Relaxed surfaces of BS (R3m)

Miller indices refer to the conventional cell with roughly a = 3.0 Å, c = 20.1 Å. A slab's termination, or an adsorbate's site, needn't be the most stable one. Unless it was free, the lattice is the bulk crystal's, which may come from another functional.

A (0001) slab (4 B and 4 S atoms), relaxed in r2SCAN+rVV10 with the first 4 atoms held:
8
Lattice="3.0351 0 0 -1.5176 2.6285 0 0 0 23.9119" pbc="T T F"
B 0 1.752 9.369
S 0 0 10.215
S 0 1.752 13.697
B 1.518 0.876 14.543
S 0 0 6.8
B 0 1.752 7.646
B 1.518 0.876 16.266
S 0 1.752 17.112

A (11-20) slab (14 B and 14 S atoms), relaxed in r2SCAN+rVV10:
28
Lattice="5.257 0 0 1.7523 6.897 0 0 0 22.7054" pbc="T T F"
S 3.54 2.705 6.77
S 5.305 5.973 6.755
B 4.964 0.053 7.248
B 4.962 1.737 7.254
B 2.696 0.012 8.229
B 2.693 1.751 8.233
S 0.954 2.651 8.297
S 2.705 6.019 8.284
B 0.035 0.011 9.838
B 5.291 1.751 9.84
S 3.536 2.578 9.832
S 5.29 6.078 9.828
B 2.679 0.016 11.353
B 2.678 1.741 11.353
S 0.921 2.589 11.353
S 2.673 6.067 11.353
B 0.035 0.011 12.868
B 5.291 1.751 12.866
S 3.536 2.578 12.874
S 5.29 6.078 12.878
S 0.954 2.651 14.408
S 2.705 6.019 14.421
B 2.696 0.012 14.476
B 2.693 1.751 14.472
B 4.964 0.053 15.457
B 4.962 1.737 15.452
S 3.54 2.705 15.935
S 5.305 5.973 15.951

A (1 0 -1 10) slab (14 B and 14 S atoms), relaxed in r2SCAN+rVV10 with the first 10 atoms held:
28
Lattice="3.0351 0 0 0 11.1506 0 0 0 24.8318" pbc="T T F"
S 0 7.111 10.471
B 0 4.145 11.406
S 1.518 2.934 11.529
B 1.518 7.277 11.677
S 1.518 9.177 12.097
B 1.518 6.211 13.032
S 0 4.999 13.154
B 0 9.342 13.303
S 0 0.092 13.723
B 0 8.276 14.658
S 1.518 9.839 6.242
B 0 10.709 6.828
S 0 2.728 7.275
B 0 0.92 7.8
B 1.518 3.174 8.44
S 1.518 5.062 8.818
S 0 0.873 9.68
B 1.518 2.112 9.804
B 0 5.214 10.042
S 1.518 7.062 14.78
B 1.518 0.278 14.927
S 1.518 2.211 15.321
B 1.518 10.354 16.294
S 0 9.136 16.402
B 0 2.18 16.457
B 0 1.16 17.758
S 1.518 0.064 18.072
S 0 3.006 18.149

A (01-18) slab (14 B and 14 S atoms), relaxed in r2SCAN+rVV10 with the first 9 atoms held:
28
Lattice="3.0351 0 0 0 9.8336 0 0 0 25.89" pbc="T T F"
S 0 4.261 11.113
B 0 7.312 11.716
S 1.518 8.529 11.704
B 1.518 4.229 12.331
S 1.518 2.387 12.957
S 0 6.656 13.548
B 1.518 5.438 13.559
B 0 2.356 14.174
S 0 0.513 14.8
S 1.518 2.322 5.974
B 0 1.524 6.654
S 0 8.258 7.451
B 0 0.279 7.771
B 1.518 7.944 8.658
S 1.518 6.111 9.245
S 0 0.533 9.635
B 1.518 9.15 9.897
B 0 6.099 10.479
B 0 3.561 15.406
S 1.518 4.781 15.391
B 1.518 0.462 16.018
S 1.518 8.416 16.621
S 0 2.901 17.235
B 1.518 1.679 17.261
B 0 8.569 17.747
B 0 9.725 18.931
S 1.518 1.015 19.121
S 0 7.933 19.519
